Relaxed structures from a DFT study of 1,2,4-triazole adsorbed on amorphous Si3N4 with 4.3 NH2 and 4.3 NH per nm²

They can include metastable forms and reference structures, such as a clean host or a free molecule. Learned potentials proposed many of the starting structures, and made any amorphous part.

A slab (C2H31N49Si31), relaxed in r2SCAN+rVV10 with the first 39 atoms held:
113
Lattice="10.7284 0 0 0.5929 10.8538 0 0 0 30" pbc="T T F"
H 2.188 4.547 5
H 5.754 2.33 5.18
H 10.494 4.261 5.169
H 3.997 7.335 5.398
H 6.981 8.052 5.417
H 3.483 2.948 5.589
H 6.258 10.457 5.727
H 5.228 4.859 5.786
Si 1.007 4.577 5.898
H 1.956 8.568 6.009
H 10.335 1.802 6.179
N 3.734 6.919 6.282
Si 5.192 1.868 6.478
N 3.711 2.662 6.536
N 8.811 6.255 6.483
H 2.967 10.382 6.474
N 5.474 0.144 6.553
H 8.732 0.884 6.606
H 11.187 8.916 6.608
N 0.959 6.191 6.706
Si 7.428 7.49 6.714
N 8.138 0.096 6.828
Si 4.791 5.75 6.882
Si 2.231 7.385 6.867
N 10.335 8.554 7.019
N 1.193 3.546 7.276
Si 10.277 6.88 7.401
N 3.258 10.443 7.433
Si 10.619 2.415 7.501
N 6.178 6.616 7.522
Si 6.697 0.455 7.707
N 6.376 2.136 7.84
Si 2.889 3.427 7.774
Si 9.291 9.658 7.783
Si 8.696 4.95 7.914
N 7.897 8.588 7.904
N 9.094 3.269 7.985
N 3.942 4.813 8.137
N 2.371 7.853 8.543
Si 2.258 0.795 8.615
N 0.536 1.136 8.561
Si 3.486 9.26 8.632
Si 7.499 3.029 8.838
N 9.797 5.968 8.781
N 7.275 4.74 8.89
N 3.07 2.262 9
N 4.982 8.637 9.018
Si 6.644 8.914 9.043
Si 6.429 6.202 9.217
N 7.101 10.531 9.342
N 9.643 10.517 9.319
Si 3.923 5.092 9.825
N 3.417 10.56 9.81
Si 10.521 0.271 9.9
Si 1.967 7.059 10.105
N 7.041 7.59 10.1
N 5.014 6.281 10.241
N 2.298 5.336 10.287
Si 10.02 5.748 10.437
N 7.794 2.462 10.459
Si 8.419 10.337 10.513
Si 3.651 2.449 10.624
N 4.632 3.789 10.601
Si 4.719 7.937 10.627
N 0.957 9.685 10.622
N 10.511 4.115 10.79
N 11.105 7.048 10.757
N 3.041 7.983 11.146
N 4.739 1.27 11.242
N 10.486 1.361 11.273
Si 9.434 2.773 11.285
Si 4.38 10.706 11.257
Si 1.425 4.237 11.371
Si 10.63 8.569 11.419
N 8.95 8.862 11.384
Si 6.456 1.78 11.538
H 5.111 4 11.473
N 8.71 6.016 11.502
N 2.216 2.696 11.589
Si 7.902 7.506 11.571
N 5.276 9.281 11.598
Si 2.148 9.353 11.83
N 7.383 0.394 11.895
Si 1.275 1.374 12.237
H 8.563 5.31 12.214
N 2.948 10.815 12.322
H 5.557 9.096 12.553
H 7.82 10.676 12.714
N 6.205 2.916 12.8
N 9.081 3.246 12.915
N 0.875 8.774 12.876
N 1.294 4.836 13.002
H 0.937 5.782 13.07
N 7.039 7.535 13.052
H 7.021 3.364 13.195
H 9.832 3.808 13.304
H 5.508 2.687 13.492
H 2.148 4.777 13.544
H 6.753 6.662 13.469
H 1.036 8.037 13.549
H 8.782 2.553 13.597
H 7.2 8.242 13.762
N 0.824 1.554 13.907
H 0.476 2.466 14.178
H 10.108 0.448 14.387
H 9.677 8.906 14.366
H 1.6 1.311 14.512
N 9.162 0.144 14.692
C 9.165 9.803 14.662
N 7.886 9.909 15.011
N 8.271 1.088 15.066
C 7.166 0.385 15.251
H 6.243 0.845 15.567

A slab (C2H31N49Si31), relaxed in r2SCAN+rVV10 with the first 39 atoms held:
113
Lattice="10.7284 0 0 0.5929 10.8538 0 0 0 30" pbc="T T F"
H 2.188 4.547 5
H 5.754 2.33 5.18
H 10.494 4.261 5.169
H 3.997 7.335 5.398
H 6.981 8.052 5.417
H 3.483 2.948 5.589
H 6.258 10.457 5.727
H 5.228 4.859 5.786
Si 1.007 4.577 5.898
H 1.956 8.568 6.009
H 10.335 1.802 6.179
N 3.734 6.919 6.282
Si 5.192 1.868 6.478
N 3.711 2.662 6.536
N 8.811 6.255 6.483
H 2.967 10.382 6.474
N 5.474 0.144 6.553
H 8.732 0.884 6.606
H 11.187 8.916 6.608
N 0.959 6.191 6.706
Si 7.428 7.49 6.714
N 8.138 0.096 6.828
Si 4.791 5.75 6.882
Si 2.231 7.385 6.867
N 10.335 8.554 7.019
N 1.193 3.546 7.276
Si 10.277 6.88 7.401
N 3.258 10.443 7.433
Si 10.619 2.415 7.501
N 6.178 6.616 7.522
Si 6.697 0.455 7.707
N 6.376 2.136 7.84
Si 2.889 3.427 7.774
Si 9.291 9.658 7.783
Si 8.696 4.95 7.914
N 7.897 8.588 7.904
N 9.094 3.269 7.985
N 3.942 4.813 8.137
N 2.371 7.853 8.543
Si 2.25 0.8 8.609
N 0.533 1.138 8.576
Si 3.466 9.269 8.647
Si 7.491 3.033 8.84
N 9.795 5.969 8.788
N 7.277 4.751 8.902
N 3.067 2.27 9.002
N 4.971 8.646 8.99
Si 6.623 8.93 9.011
Si 6.405 6.205 9.217
N 7.117 10.533 9.338
N 9.686 10.483 9.316
Si 3.913 5.091 9.817
N 3.387 10.577 9.809
Si 10.562 0.225 9.937
Si 1.986 7.098 10.109
N 6.948 7.634 10.138
N 4.995 6.278 10.226
N 2.298 5.353 10.275
Si 10.043 5.764 10.449
N 7.769 2.458 10.46
Si 8.446 10.293 10.486
Si 3.642 2.446 10.623
N 4.636 3.786 10.603
Si 4.756 7.95 10.627
N 1.006 9.68 10.734
N 10.52 4.123 10.822
N 0.401 7.055 10.76
N 3.064 8.003 11.14
N 4.708 1.245 11.228
N 10.464 1.366 11.277
Si 9.42 2.78 11.264
N 8.951 8.822 11.317
Si 4.293 10.703 11.277
Si 1.452 4.274 11.372
Si 10.633 8.57 11.427
Si 6.42 1.733 11.521
H 5.06 4.057 11.48
N 8.757 6.048 11.542
N 2.221 2.722 11.603
Si 7.887 7.495 11.563
N 5.214 9.296 11.673
H 6.178 9.594 11.789
N 7.283 0.289 11.854
H 8.481 5.263 12.124
Si 2.172 9.269 12.096
Si 1.246 1.412 12.234
N 2.31 0.006 12.355
H 8.134 10.818 12.772
N 6.212 2.735 12.897
N 8.976 3.246 12.88
N 0.727 8.76 12.941
N 1.51 5.04 12.963
N 6.951 7.412 12.999
H 6.786 3.54 13.092
H 0.772 5.732 13.068
H 6.25 8.098 13.232
H 5.304 2.766 13.331
H 8.438 2.568 13.407
H 9.813 3.448 13.418
H 2.793 6.497 13.414
H 1.379 4.345 13.695
H 0.721 8.135 13.732
N 0.757 1.876 13.837
H 7.421 7.084 13.83
N 3.237 8.523 13.753
N 3.307 7.197 13.985
H 10.675 1.366 14.171
H 1.498 1.74 14.515
C 3.995 9.055 14.698
H 4.146 10.12 14.751
C 4.098 6.994 15.041
H 4.316 6.01 15.424
N 4.556 8.144 15.52

A slab (C2H31N49Si31), relaxed in r2SCAN+rVV10 with the first 39 atoms held:
113
Lattice="10.7284 0 0 0.5929 10.8538 0 0 0 30" pbc="T T F"
H 2.188 4.547 5
H 5.754 2.33 5.18
H 10.494 4.261 5.169
H 3.997 7.335 5.398
H 6.981 8.052 5.417
H 3.483 2.948 5.589
H 6.258 10.457 5.727
H 5.228 4.859 5.786
Si 1.007 4.577 5.898
H 1.956 8.568 6.009
H 10.335 1.802 6.179
N 3.734 6.919 6.282
Si 5.192 1.868 6.478
N 3.711 2.662 6.536
N 8.811 6.255 6.483
H 2.967 10.382 6.474
N 5.474 0.144 6.553
H 8.732 0.884 6.606
H 11.187 8.916 6.608
N 0.959 6.191 6.706
Si 7.428 7.49 6.714
N 8.138 0.096 6.828
Si 4.791 5.75 6.882
Si 2.231 7.385 6.867
N 10.335 8.554 7.019
N 1.193 3.546 7.276
Si 10.277 6.88 7.401
N 3.258 10.443 7.433
Si 10.619 2.415 7.501
N 6.178 6.616 7.522
Si 6.697 0.455 7.707
N 6.376 2.136 7.84
Si 2.889 3.427 7.774
Si 9.291 9.658 7.783
Si 8.696 4.95 7.914
N 7.897 8.588 7.904
N 9.094 3.269 7.985
N 3.942 4.813 8.137
N 2.371 7.853 8.543
Si 2.265 0.795 8.616
N 0.546 1.141 8.56
Si 3.488 9.261 8.629
Si 7.495 3.03 8.836
N 9.797 5.966 8.787
N 7.274 4.742 8.89
N 3.078 2.263 8.998
N 4.983 8.629 9.003
Si 6.644 8.917 9.045
Si 6.428 6.203 9.221
N 7.104 10.533 9.34
N 9.65 10.538 9.304
Si 3.924 5.093 9.823
N 3.43 10.557 9.808
Si 10.532 0.268 9.893
Si 1.964 7.071 10.104
N 7.03 7.594 10.116
N 5.01 6.283 10.245
N 2.301 5.346 10.29
Si 10.016 5.744 10.447
N 7.782 2.457 10.454
Si 8.43 10.346 10.497
Si 3.659 2.449 10.62
N 4.641 3.79 10.596
Si 4.714 7.944 10.617
N 0.974 9.674 10.591
N 10.506 4.101 10.802
N 11.107 7.045 10.764
N 3.039 7.989 11.149
N 4.738 1.264 11.236
N 10.488 1.351 11.27
Si 9.418 2.759 11.274
N 8.971 8.872 11.331
Si 4.377 10.704 11.267
Si 1.432 4.244 11.351
Si 10.639 8.58 11.406
Si 6.446 1.773 11.541
H 5.093 4.015 11.477
N 8.702 6.014 11.509
N 2.225 2.71 11.578
Si 7.932 7.524 11.565
N 5.261 9.275 11.6
Si 2.144 9.371 11.833
N 7.383 0.387 11.886
Si 1.273 1.407 12.229
H 8.614 5.342 12.266
N 2.937 10.836 12.313
H 5.727 9.1 12.483
H 7.885 10.692 12.727
N 6.189 2.844 12.836
N 8.996 3.184 12.903
N 1.435 4.978 12.949
H 1.086 5.931 12.936
N 0.852 8.826 12.863
N 7.172 7.719 13.099
H 6.85 3.535 13.152
H 4.68 6.657 13.344
H 8.435 2.482 13.374
H 5.375 2.761 13.426
H 9.848 3.264 13.45
H 0.889 4.442 13.617
H 0.938 8.194 13.645
H 6.945 6.907 13.669
H 7.654 8.383 13.69
N 0.813 1.899 13.825
H 2.918 4.868 13.757
C 4.799 5.835 14.034
N 3.859 4.914 14.235
H 0.134 1.288 14.264
H 1.611 1.973 14.448
N 5.861 5.59 14.795
N 4.277 4.02 15.158
C 5.484 4.473 15.466
H 6.111 3.976 16.189
